Relaxed crystal structures

PbTiO2 (I-4m2), relaxed in r2SCAN+U+rVV10:
{"group": "I-4m2", "cell": {"a": 3.243, "c": 14.038}, "sites": [["Pb", "2a", 0, 0, 0], ["Ti", "2c", 0, 0.5, 0.25], ["O", "4e", 0, 0, 0.1843]]}

PbTiO2 (P4/mmm), relaxed in r2SCAN+U+rVV10:
{"group": "P4/mmm", "cell": {"a": 3.876, "c": 4.069}, "sites": [["Pb", "1a", 0, 0, 0], ["Ti", "1d", 0.5, 0.5, 0.5], ["O", "2e", 0, 0.5, 0.5]]}

PbTiO2 (P2/c), relaxed in r2SCAN+U+rVV10:
{"group": "P2/c", "cell": {"a": 4.582, "b": 54.793, "c": 4.886, "beta": 90.94}, "sites": [["Ti", "2e", 0, 0.0174, 0.25], ["Ti", "2f", 0.5, 0.9677, 0.25], ["Ti", "2f", 0.5, 0.0676, 0.25], ["Ti", "2e", 0, 0.9175, 0.25], ["Ti", "2e", 0, 0.1174, 0.25], ["Ti", "2f", 0.5, 0.8679, 0.25], ["Ti", "2f", 0.5, 0.168, 0.25], ["Ti", "2e", 0, 0.818, 0.25], ["Ti", "2e", 0, 0.219, 0.25], ["Ti", "2f", 0.5, 0.7707, 0.25], ["O", "4g", 0.2282, 0.0117, 0.9208], ["O", "4g", 0.2721, 0.0384, 0.4181], ["O", "4g", 0.2721, 0.0615, 0.9181], ["O", "4g", 0.2283, 0.0883, 0.4209], ["O", "4g", 0.2283, 0.1116, 0.9209], ["O", "4g", 0.2718, 0.1384, 0.4186], ["O", "4g", 0.2716, 0.1614, 0.9187], ["O", "4g", 0.2308, 0.1884, 0.4247], ["O", "4g", 0.2309, 0.2113, 0.9299], ["O", "4g", 0.2507, 0.239, 0.4522], ["Pb", "4g", 0.2527, 0.2835, 0.9981], ["Pb", "4g", 0.2492, 0.3287, 0.5025], ["Pb", "4g", 0.2517, 0.3793, -0.0018], ["Pb", "4g", 0.2497, 0.427, 0.5004], ["Pb", "4g", 0.2503, 0.476, -0.0004]]}

PbTiO2 (C2/m), relaxed in r2SCAN+U+rVV10:
{"group": "C2/m", "cell": {"a": 10.527, "b": 3.733, "c": 67.306, "beta": 97.18}, "sites": [["Ti", "4i", 0.0882, 0, 0.0199], ["Ti", "4i", 0.9942, 0, 0.0723], ["Ti", "4i", 0.899, 0, 0.1247], ["Ti", "4i", 0.8009, 0, 0.1772], ["Ti", "4i", 0.6999, 0, 0.2303], ["Ti", "4i", 0.8181, 0, 0.0324], ["Ti", "4i", 0.7241, 0, 0.0846], ["Ti", "4i", 0.6292, 0, 0.1366], ["Ti", "4i", 0.5319, 0, 0.1883], ["Ti", "4i", 0.4375, 0, 0.24], ["O", "4i", 0.9043, 0, 0.0087], ["O", "4i", 0.8103, 0, 0.061], ["O", "4i", 0.7154, 0, 0.1134], ["O", "4i", 0.6181, 0, 0.1656], ["O", "4i", 0.5117, 0, 0.2174], ["O", "4i", 0.2767, 0, 0.0299], ["O", "4i", 0.1827, 0, 0.0823], ["O", "4i", 0.0876, 0, 0.1346], ["O", "4i", 0.9897, 0, 0.1867], ["O", "4i", 0.8884, 0, 0.2428], ["O", "4i", 0.6295, 0, 0.0224], ["O", "4i", 0.5354, 0, 0.0748], ["O", "4i", 0.4398, 0, 0.1273], ["O", "4i", 0.3409, 0, 0.1798], ["O", "4i", 0.2409, 0, 0.2327], ["O", "4i", 1.0019, 0, 0.0437], ["O", "4i", 0.9075, 0, 0.0961], ["O", "4i", 0.8113, 0, 0.1486], ["O", "4i", 0.7106, 0, 0.2013], ["O", "4i", 0.6028, 0, 0.2529], ["Pb", "4i", 0.1955, 0, 0.2832], ["Pb", "4i", 0.4906, 0, 0.3037], ["Pb", "4i", 0.7848, 0, 0.3267], ["Pb", "4i", 0.0787, 0, 0.3494], ["Pb", "4i", 0.3741, 0, 0.3729], ["Pb", "4i", 0.6698, 0, 0.3962], ["Pb", "4i", 0.966, 0, 0.4194], ["Pb", "4i", 0.2613, 0, 0.4427], ["Pb", "4i", 0.5557, 0, 0.4652], ["Pb", "4i", 0.852, 0, 0.4883]]}

PbTiO2 (Pca21), relaxed in r2SCAN+U+rVV10:
{"group": "Pca2_1", "cell": {"a": 5.475, "b": 46.669, "c": 4.959}, "sites": [["Ti", "4a", 0.0797, 0.0242, 0.7596], ["Ti", "4a", 0.9193, 0.0726, 0.2584], ["Ti", "4a", 0.0839, 0.1209, 0.7613], ["Ti", "4a", 0.906, 0.1691, 0.25], ["Ti", "4a", 0.123, 0.2169, 0.7939], ["O", "4a", 0.1318, 0.0021, 0.4288], ["O", "4a", 0.868, 0.0505, 0.5901], ["O", "4a", 0.1321, 0.099, 0.4288], ["O", "4a", 0.8682, 0.1474, 0.5915], ["O", "4a", 0.1245, 0.1953, 0.4333], ["O", "4a", 0.1317, 0.0464, 0.0902], ["O", "4a", 0.8684, 0.0948, 0.9288], ["O", "4a", 0.1311, 0.1433, 0.09], ["O", "4a", 0.8648, 0.1927, 0.9347], ["O", "4a", 0.1628, 0.2407, 0.0786], ["Pb", "4a", 0.9484, 0.2797, 0.4099], ["Pb", "4a", 0.0247, 0.3267, 0.9249], ["Pb", "4a", -0.0119, 0.3775, 0.4099], ["Pb", "4a", -0.0134, 0.4264, 0.9182], ["Pb", "4a", 0.0173, 0.4756, 0.4129]]}

PbTiO2 (P2/m), relaxed in r2SCAN+U+rVV10:
{"group": "P2/m", "cell": {"a": 6.428, "b": 3.041, "c": 63.225, "beta": 94.7}, "sites": [["Ti", "2m", 0.2714, 0, 0.0265], ["Ti", "2m", 0.8109, 0, 0.0755], ["Ti", "2m", 0.354, 0, 0.1291], ["Ti", "2m", 0.8926, 0, 0.177], ["Ti", "2m", 0.4376, 0, 0.2328], ["Ti", "2n", 0.7696, 0.5, 0.0244], ["Ti", "2n", 0.3128, 0.5, 0.0779], ["Ti", "2n", 0.8517, 0.5, 0.1261], ["Ti", "2n", 0.3958, 0.5, 0.1809], ["Ti", "2n", 0.9335, 0.5, 0.2275], ["O", "2m", 0.5755, 0, 0.0255], ["O", "2m", 0.9655, 0, 0.0255], ["O", "2m", 0.1163, 0, 0.0768], ["O", "2m", 0.5075, 0, 0.0768], ["O", "2m", 0.6588, 0, 0.1279], ["O", "2m", 1.0473, 0, 0.1279], ["O", "2m", 0.1978, 0, 0.1795], ["O", "2m", 0.5916, 0, 0.1794], ["O", "2m", 0.7497, 0, 0.2329], ["O", "2m", 1.1271, 0, 0.2328], ["O", "2n", 0.2547, 0.5, 0.0059], ["O", "2n", 0.2868, 0.5, 0.0457], ["O", "2n", 0.7956, 0.5, 0.0566], ["O", "2n", 0.8276, 0.5, 0.0964], ["O", "2n", 0.3372, 0.5, 0.1082], ["O", "2n", 0.3693, 0.5, 0.1481], ["O", "2n", 0.8783, 0.5, 0.159], ["O", "2n", 0.9104, 0.5, 0.1993], ["O", "2n", 0.4204, 0.5, 0.2109], ["O", "2n", 0.4539, 0.5, 0.2506], ["Pb", "2m", 0.1006, 0, 0.2902], ["Pb", "2m", -0.1453, 0, 0.3357], ["Pb", "2m", 0.6235, 0, 0.3828], ["Pb", "2m", 0.3524, 0, 0.4292], ["Pb", "2m", 0.1352, 0, 0.4768], ["Pb", "2n", 0.6055, 0.5, 0.2891], ["Pb", "2n", 0.3539, 0.5, 0.3352], ["Pb", "2n", 0.1225, 0.5, 0.3828], ["Pb", "2n", 0.8553, 0.5, 0.4292], ["Pb", "2n", 0.6359, 0.5, 0.4767]]}

PbTiO2 (C2/m), relaxed in r2SCAN+U+rVV10:
{"group": "C2/m", "cell": {"a": 187.458, "b": 3.777, "c": 3.729, "beta": 90.69}, "sites": [["Ti", "4i", 0.0065, 0, 0.2539], ["Ti", "4i", 0.5193, 0, 0.2616], ["Ti", "4i", 0.5323, 0, 0.7694], ["Ti", "4i", 0.045, 0, 0.7771], ["Ti", "4i", 0.0581, 0, 0.2849], ["Ti", "4i", 0.5708, 0, 0.2926], ["Ti", "4i", 0.5838, 0, 0.8004], ["Ti", "4i", 0.0966, 0, 0.8078], ["Ti", "4i", 0.1096, 0, 0.3173], ["Ti", "4i", 0.6221, 0, 0.3134], ["O", "4i", 0.5087, 0, 0.2552], ["O", "4i", 0.5216, 0, 0.763], ["O", "4i", 0.0345, 0, 0.7707], ["O", "4i", 0.0474, 0, 0.2785], ["O", "4i", 0.5603, 0, 0.2862], ["O", "4i", 0.5732, 0, 0.794], ["O", "4i", 0.0861, 0, 0.8018], ["O", "4i", 0.099, 0, 0.3094], ["O", "4i", 0.6119, 0, 0.3071], ["O", "4i", 0.6251, 0, 0.8429], ["O", "4i", 0.0042, 0, 0.7525], ["O", "4i", 0.0171, 0, 0.2603], ["O", "4i", 0.53, 0, 0.268], ["O", "4i", 0.5429, 0, 0.7758], ["O", "4i", 0.0558, 0, 0.7835], ["O", "4i", 0.0687, 0, 0.2913], ["O", "4i", 0.5816, 0, 0.299], ["O", "4i", 0.5945, 0, 0.8067], ["O", "4i", 0.1074, 0, 0.8138], ["O", "4i", 0.1202, 0, 0.3414], ["Pb", "4i", 0.6385, 0, 0.7132], ["Pb", "4i", 0.1502, 0, 0.1714], ["Pb", "4i", 0.6618, 0, 0.7028], ["Pb", "4i", 0.1737, 0, 0.1959], ["Pb", "4i", 0.6855, 0, 0.7108], ["Pb", "4i", 0.1972, 0, 0.2171], ["Pb", "4i", 0.709, 0, 0.7213], ["Pb", "4i", 0.2207, 0, 0.2334], ["Pb", "4i", 0.7325, 0, 0.7383], ["Pb", "4i", 0.2442, 0, 0.2465]]}

PbTiO2 (Cmcm), no spin, relaxed in r2SCAN+U+rVV10:
{"group": "Cmcm", "cell": {"a": 3.795, "b": 76.745, "c": 3.649}, "sites": [["Pb", "4c", 0, 0.1483, 0.25], ["Pb", "4c", 0, 0.2058, 0.25], ["Pb", "4c", 0, 0.2645, 0.25], ["Pb", "4c", 0, 0.3232, 0.25], ["Ti", "4c", 0, 0.0473, 0.25], ["Ti", "4c", 0, 0.3892, 0.25], ["Ti", "4c", 0, 0.5164, 0.25], ["Ti", "4c", 0, 0.9198, 0.25], ["O", "4c", 0, 0.0218, 0.25], ["O", "4c", 0, 0.0742, 0.25], ["O", "4c", 0, 0.4141, 0.25], ["O", "4c", 0, 0.4898, 0.25], ["O", "4c", 0, 0.5421, 0.25], ["O", "4c", 0, 0.6187, 0.25], ["O", "4c", 0, 0.894, 0.25], ["O", "4c", 0, 0.9462, 0.25]]}

PbTiO2 (P21/c), no spin, relaxed in r2SCAN+U+rVV10:
{"group": "P2_1/c", "cell": {"a": 50.066, "b": 4.632, "c": 5.394, "beta": 88.33}, "sites": [["Ti", "4e", 0.0247, 0.0032, 0.1432], ["Ti", "4e", 0.0746, -0.0049, 0.426], ["Ti", "4e", 0.1238, 0.0077, 0.7149], ["Ti", "4e", 0.1742, -0.0167, -0.007], ["Ti", "4e", 0.2219, 0.0292, 0.3021], ["O", "4e", 0.0398, 0.3099, 0.9291], ["O", "4e", 0.0895, 0.3089, 0.2133], ["O", "4e", 0.1395, 0.3118, 0.4994], ["O", "4e", 0.1885, 0.3062, 0.7823], ["O", "4e", 0.2386, 0.2851, 0.0557], ["O", "4e", 0.01, 0.6905, 0.356], ["O", "4e", 0.0597, 0.6903, 0.6401], ["O", "4e", 0.1095, 0.6903, 0.9258], ["O", "4e", 0.1592, 0.6897, 0.208], ["O", "4e", 0.2092, 0.6959, 0.4939], ["Pb", "4e", 0.2792, 0.5322, 0.3056], ["Pb", "4e", 0.3264, 0.474, 0.8011], ["Pb", "4e", 0.3768, 0.5037, 0.2789], ["Pb", "4e", 0.4255, 0.5002, 0.7698], ["Pb", "4e", 0.4756, 0.4878, 0.2573]]}

PbTiO2 (Cmcm), relaxed in r2SCAN+U+rVV10:
{"group": "Cmcm", "cell": {"a": 3.795, "b": 112.63, "c": 3.69}, "sites": [["Pb", "4c", 0, 0.1429, 0.25], ["Pb", "4c", 0, 0.1813, 0.25], ["Pb", "4c", 0, 0.2206, 0.25], ["Pb", "4c", 0, 0.2597, 0.25], ["Pb", "4c", 0, 0.2989, 0.25], ["Pb", "4c", 0, 0.3381, 0.25], ["Ti", "4c", 0, 0.0751, 0.25], ["Ti", "4c", 0, 0.3821, 0.25], ["Ti", "4c", 0, 0.4679, 0.25], ["Ti", "4c", 0, 0.5541, 0.25], ["Ti", "4c", 0, 0.9029, 0.25], ["Ti", "4c", 0, 0.989, 0.25], ["O", "4c", 0, 0.007, 0.25], ["O", "4c", 0, 0.0578, 0.25], ["O", "4c", 0, 0.0933, 0.25], ["O", "4c", 0, 0.399, 0.25], ["O", "4c", 0, 0.4499, 0.25], ["O", "4c", 0, 0.4854, 0.25], ["O", "4c", 0, 0.5362, 0.25], ["O", "4c", 0, 0.5717, 0.25], ["O", "4c", 0, 0.6232, 0.25], ["O", "4c", 0, 0.8852, 0.25], ["O", "4c", 0, 0.9207, 0.25], ["O", "4c", 0, 0.9715, 0.25]]}
